Relaxed surfaces of HfSnPt6 (R-3m)

Miller indices refer to the conventional cell with roughly a = 5.7 Å, c = 27.8 Å. A slab's termination, or an adsorbate's site, needn't be the most stable one. Unless it was free, the lattice is the bulk crystal's, which may come from another functional.

A (0001) slab (2 Hf, 12 Pt and 2 Sn atoms), relaxed in r2SCAN:
16
Lattice="5.6775 0 0 -2.8387 4.9169 0 0 0 21.9726" pbc="T T F"
Sn 0 0 7.32
Pt -1.396 2.472 7.584
Pt 1.396 2.472 7.584
Pt 0 4.89 7.584
Hf 0 3.278 9.801
Pt 1.426 0.823 9.862
Pt 4.251 0.823 9.862
Pt 2.839 3.27 9.862
Pt 0 1.647 12.111
Pt -1.412 4.093 12.111
Pt 1.412 4.093 12.111
Hf 2.839 1.639 12.172
Pt 2.839 0.026 14.389
Pt 1.442 2.445 14.389
Pt 4.235 2.445 14.389
Sn 0 0 14.652

A (0001) slab with H added as an adsorbate (1 H, 6 Hf, 36 Pt and 6 Sn atoms), relaxed in r2SCAN with the first 24 atoms held:
49
Lattice="0 9.8337 0 -8.5162 4.9169 0 0 0 21.9726" pbc="T T F"
Sn 0 0 6.07
Sn -2.839 4.917 6.07
Sn -5.677 9.834 6.07
Pt -4.281 2.472 6.334
Pt -1.396 2.472 6.334
Pt -5.677 4.89 6.334
Pt 0 4.89 6.334
Pt -7.12 7.389 6.334
Pt -4.235 7.389 6.334
Pt -1.442 7.389 6.334
Pt -2.839 9.807 6.334
Pt -7.074 12.305 6.334
Pt -1.426 0.823 8.612
Hf -5.677 3.278 8.551
Pt -2.839 3.27 8.612
Hf 0 3.278 8.551
Pt -7.09 5.74 8.612
Pt -4.265 5.74 8.612
Pt -1.412 5.74 8.612
Pt -5.677 8.187 8.612
Hf -2.839 8.195 8.551
Pt 0 8.187 8.612
Pt -7.104 10.657 8.612
Pt -4.251 10.657 8.612
Hf -2.839 1.639 10.905
Pt -0.005 1.649 10.864
Pt -7.088 4.092 10.863
Pt -4.264 4.088 10.863
Pt -1.413 4.088 10.864
Hf -5.677 6.556 10.916
Pt -2.839 6.566 10.864
Hf 0 6.556 10.916
Pt -7.106 9.009 10.864
Pt -4.247 9.014 10.864
Pt -1.431 9.014 10.864
Pt -5.673 11.482 10.863
Pt -5.654 4.944 13.146
Pt -0.024 4.944 13.146
Pt -7.085 7.341 13.146
Pt -4.294 7.382 13.146
Pt -1.384 7.382 13.146
Pt -7.109 12.258 13.146
Pt -4.24 2.448 13.173
Pt -1.439 2.447 13.176
Pt -2.839 9.856 13.176
Sn -8.465 4.887 13.346
Sn -2.839 4.974 13.347
Sn -5.727 9.806 13.347
H -2.842 1.641 14.135

A (0001) slab with H added as an adsorbate (1 H, 6 Hf, 36 Pt and 6 Sn atoms), relaxed in r2SCAN with the first 24 atoms held:
49
Lattice="0 9.8337 0 -8.5162 4.9169 0 0 0 21.9726" pbc="T T F"
Sn 0 0 6.07
Sn -2.839 4.917 6.07
Sn -5.677 9.834 6.07
Pt -4.281 2.472 6.334
Pt -1.396 2.472 6.334
Pt -5.677 4.89 6.334
Pt 0 4.89 6.334
Pt -7.12 7.389 6.334
Pt -4.235 7.389 6.334
Pt -1.442 7.389 6.334
Pt -2.839 9.807 6.334
Pt -7.074 12.305 6.334
Pt -1.426 0.823 8.612
Hf -5.677 3.278 8.551
Pt -2.839 3.27 8.612
Hf 0 3.278 8.551
Pt -7.09 5.74 8.612
Pt -4.265 5.74 8.612
Pt -1.412 5.74 8.612
Pt -5.677 8.187 8.612
Hf -2.839 8.195 8.551
Pt 0 8.187 8.612
Pt -7.104 10.657 8.612
Pt -4.251 10.657 8.612
Hf -2.832 1.639 10.916
Pt -4.258 4.087 10.863
Pt -1.397 4.084 10.868
Pt -8.486 6.563 10.879
Hf -5.669 6.551 10.902
Pt -2.83 6.561 10.863
Pt -7.088 8.984 10.879
Pt -4.249 9.012 10.858
Pt -1.429 9.016 10.86
Hf -8.513 11.466 10.916
Pt -5.684 11.48 10.86
Pt -7.09 13.924 10.858
Pt -4.244 2.456 13.14
Pt -5.674 4.941 13.12
Pt -4.278 7.36 13.12
Pt -1.411 7.364 13.14
Pt -2.873 9.863 13.145
Pt -7.139 12.308 13.145
Pt -1.453 2.439 13.155
Pt 0.001 4.956 13.155
Pt -7.097 7.375 13.235
Sn -0.053 9.832 13.341
Sn -5.702 9.88 13.341
Sn -2.817 4.904 13.359
H -6.634 7.108 14.72

A (0001) slab with H added as an adsorbate (1 H, 6 Hf, 36 Pt and 6 Sn atoms), relaxed in r2SCAN with the first 24 atoms held:
49
Lattice="0 9.8337 0 -8.5162 4.9169 0 0 0 21.9726" pbc="T T F"
Sn 0 0 6.07
Sn -2.839 4.917 6.07
Sn -5.677 9.834 6.07
Pt -4.281 2.472 6.334
Pt -1.396 2.472 6.334
Pt -5.677 4.89 6.334
Pt 0 4.89 6.334
Pt -7.12 7.389 6.334
Pt -4.235 7.389 6.334
Pt -1.442 7.389 6.334
Pt -2.839 9.807 6.334
Pt -7.074 12.305 6.334
Pt -1.426 0.823 8.612
Hf -5.677 3.278 8.551
Pt -2.839 3.27 8.612
Hf 0 3.278 8.551
Pt -7.09 5.74 8.612
Pt -4.265 5.74 8.612
Pt -1.412 5.74 8.612
Pt -5.677 8.187 8.612
Hf -2.839 8.195 8.551
Pt 0 8.187 8.612
Pt -7.104 10.657 8.612
Pt -4.251 10.657 8.612
Hf -2.841 1.64 10.906
Pt -7.088 4.092 10.88
Pt -4.268 4.092 10.88
Pt -1.418 4.089 10.86
Pt -8.51 6.562 10.86
Hf -5.678 6.555 10.906
Pt -2.846 6.562 10.86
Hf 0 6.556 10.906
Pt -7.106 9.017 10.86
Pt -4.251 9.017 10.86
Pt -1.421 9.006 10.86
Pt -5.678 11.484 10.88
Pt -1.434 2.438 13.13
Pt -0.012 4.939 13.13
Pt -7.074 7.376 13.131
Pt -4.283 7.375 13.13
Pt -1.409 7.355 13.131
Pt -2.829 9.857 13.13
Pt -4.18 2.413 13.224
Pt -5.68 5.013 13.222
Pt -7.181 12.246 13.222
Sn -0.012 0.007 13.396
Sn -2.829 4.923 13.395
Sn -5.678 9.822 13.395
H -5.682 3.28 13.787

A (0001) slab with OH added as an adsorbate (1 H, 6 Hf, 1 O, 36 Pt and 6 Sn atoms), relaxed in r2SCAN with the first 24 atoms held:
50
Lattice="0 9.8337 0 -8.5162 4.9169 0 0 0 21.9726" pbc="T T F"
Sn 0 0 6.07
Sn -2.839 4.917 6.07
Sn -5.677 9.834 6.07
Pt -4.281 2.472 6.334
Pt -1.396 2.472 6.334
Pt -5.677 4.89 6.334
Pt 0 4.89 6.334
Pt -7.12 7.389 6.334
Pt -4.235 7.389 6.334
Pt -1.442 7.389 6.334
Pt -2.839 9.807 6.334
Pt -7.074 12.305 6.334
Pt -1.426 0.823 8.612
Hf -5.677 3.278 8.551
Pt -2.839 3.27 8.612
Hf 0 3.278 8.551
Pt -7.09 5.74 8.612
Pt -4.265 5.74 8.612
Pt -1.412 5.74 8.612
Pt -5.677 8.187 8.612
Hf -2.839 8.195 8.551
Pt 0 8.187 8.612
Pt -7.104 10.657 8.612
Pt -4.251 10.657 8.612
Pt -4.264 4.096 10.847
Pt -1.416 4.092 10.847
Pt -2.836 6.564 10.846
Hf -2.839 1.649 10.927
Pt -8.508 6.561 10.864
Hf -5.669 6.551 10.927
Hf -0.009 6.551 10.926
Pt -7.102 9.007 10.861
Pt -4.253 9.014 10.864
Pt -1.43 9.019 10.862
Pt -5.682 11.478 10.859
Pt -7.096 13.92 10.861
Pt -4.216 2.487 13.126
Pt -1.456 2.478 13.131
Pt -5.657 4.937 13.125
Pt -0.053 4.94 13.127
Pt -4.244 7.311 13.128
Pt -1.411 7.342 13.127
Pt -7.061 7.373 13.134
Pt -2.851 9.868 13.134
Pt -7.119 12.264 13.13
Sn -0.006 0.005 13.376
Sn -5.679 9.829 13.377
Sn -2.852 4.92 13.831
O -2.932 4.95 15.818
H -2.504 4.185 16.218

A (0001) slab with OH added as an adsorbate (1 H, 6 Hf, 1 O, 36 Pt and 6 Sn atoms), relaxed in r2SCAN with the first 24 atoms held:
50
Lattice="0 9.8337 0 -8.5162 4.9169 0 0 0 21.9726" pbc="T T F"
Sn 0 0 6.07
Sn -2.839 4.917 6.07
Sn -5.677 9.834 6.07
Pt -4.281 2.472 6.334
Pt -1.396 2.472 6.334
Pt -5.677 4.89 6.334
Pt 0 4.89 6.334
Pt -7.12 7.389 6.334
Pt -4.235 7.389 6.334
Pt -1.442 7.389 6.334
Pt -2.839 9.807 6.334
Pt -7.074 12.305 6.334
Pt -1.426 0.823 8.612
Hf -5.677 3.278 8.551
Pt -2.839 3.27 8.612
Hf 0 3.278 8.551
Pt -7.09 5.74 8.612
Pt -4.265 5.74 8.612
Pt -1.412 5.74 8.612
Pt -5.677 8.187 8.612
Hf -2.839 8.195 8.551
Pt 0 8.187 8.612
Pt -7.104 10.657 8.612
Pt -4.251 10.657 8.612
Pt -4.253 4.075 10.84
Pt -1.435 9.001 10.842
Hf -2.837 1.644 10.912
Pt -0.006 1.634 10.868
Pt -7.096 4.117 10.863
Pt -1.394 4.111 10.857
Hf -5.681 6.565 10.905
Pt -2.846 6.562 10.867
Pt -7.071 8.986 10.908
Pt -4.244 9.031 10.852
Hf -8.514 11.488 10.916
Pt -5.698 11.49 10.87
Pt -1.463 2.477 13.105
Pt -5.57 4.951 13.086
Pt -7.116 7.43 13.146
Pt -4.29 7.431 13.118
Pt -1.433 7.357 13.144
Pt -8.488 9.92 13.135
Pt -2.801 9.871 13.143
Pt -4.251 12.258 13.145
Pt -7.158 12.392 13.151
Sn -2.795 4.929 13.364
Sn -5.672 9.903 13.379
Sn -0.061 9.827 13.519
O -7.685 6.251 14.986
H -6.881 5.909 15.402

A (0001) slab with OH added as an adsorbate (1 H, 6 Hf, 1 O, 36 Pt and 6 Sn atoms), relaxed in r2SCAN with the first 24 atoms held:
50
Lattice="0 9.8337 0 -8.5162 4.9169 0 0 0 21.9726" pbc="T T F"
Sn 0 0 6.07
Sn -2.839 4.917 6.07
Sn -5.677 9.834 6.07
Pt -4.281 2.472 6.334
Pt -1.396 2.472 6.334
Pt -5.677 4.89 6.334
Pt 0 4.89 6.334
Pt -7.12 7.389 6.334
Pt -4.235 7.389 6.334
Pt -1.442 7.389 6.334
Pt -2.839 9.807 6.334
Pt -7.074 12.305 6.334
Pt -1.426 0.823 8.612
Hf -5.677 3.278 8.551
Pt -2.839 3.27 8.612
Hf 0 3.278 8.551
Pt -7.09 5.74 8.612
Pt -4.265 5.74 8.612
Pt -1.412 5.74 8.612
Pt -5.677 8.187 8.612
Hf -2.839 8.195 8.551
Pt 0 8.187 8.612
Pt -7.104 10.657 8.612
Pt -4.251 10.657 8.612
Pt -2.82 6.563 10.837
Pt -4.243 9.027 10.837
Hf -2.828 1.648 10.916
Pt -7.082 4.114 10.865
Pt -4.269 4.117 10.896
Pt -1.409 4.087 10.874
Pt -8.495 6.561 10.865
Hf -5.666 6.563 10.876
Pt -7.086 8.995 10.896
Pt -1.429 9.009 10.855
Hf -8.503 11.478 10.916
Pt -5.682 11.487 10.874
Pt -1.379 2.384 13.145
Pt -4.213 2.453 13.148
Pt -5.569 4.971 13.142
Pt -6.996 7.442 13.142
Pt -4.221 7.397 13.076
Pt -8.499 9.876 13.148
Pt -7.141 12.364 13.145
Pt -1.44 7.29 13.151
Pt -2.923 9.859 13.151
Sn -2.778 4.84 13.375
Sn -0.199 9.719 13.351
Sn -5.714 9.925 13.375
O -6.671 5.979 14.768
H -6.042 6.341 15.404

A (0001) slab (6 Hf, 36 Pt and 6 Sn atoms), relaxed in r2SCAN with the first 24 atoms held:
48
Lattice="0 9.8337 0 -8.5162 4.9169 0 0 0 21.9726" pbc="T T F"
Sn 0 0 6.07
Sn -2.839 4.917 6.07
Sn -5.677 9.834 6.07
Pt -4.281 2.472 6.334
Pt -1.396 2.472 6.334
Pt -5.677 4.89 6.334
Pt 0 4.89 6.334
Pt -7.12 7.389 6.334
Pt -4.235 7.389 6.334
Pt -1.442 7.389 6.334
Pt -2.839 9.807 6.334
Pt -7.074 12.305 6.334
Pt -1.426 0.823 8.612
Hf -5.677 3.278 8.551
Pt -2.839 3.27 8.612
Hf 0 3.278 8.551
Pt -7.09 5.74 8.612
Pt -4.265 5.74 8.612
Pt -1.412 5.74 8.612
Pt -5.677 8.187 8.612
Hf -2.839 8.195 8.551
Pt 0 8.187 8.612
Pt -7.104 10.657 8.612
Pt -4.251 10.657 8.612
Hf -2.839 1.64 10.92
Pt -4.267 4.094 10.861
Pt -1.412 4.092 10.861
Pt -8.514 6.564 10.861
Hf -5.677 6.555 10.921
Pt -2.837 6.565 10.861
Hf -0.001 6.556 10.92
Pt -7.104 9.011 10.862
Pt -4.252 9.009 10.861
Pt -1.427 9.012 10.861
Pt -5.676 11.481 10.861
Pt -7.091 13.926 10.861
Pt -1.439 2.439 13.139
Pt -4.232 2.451 13.14
Pt -5.685 4.943 13.14
Pt -0.007 4.943 13.139
Pt -7.071 7.368 13.139
Pt -4.278 7.356 13.14
Pt -1.393 7.368 13.139
Pt -2.846 9.86 13.138
Pt -7.116 12.273 13.139
Sn 0 0 13.392
Sn -2.839 4.917 13.394
Sn -5.678 9.834 13.392
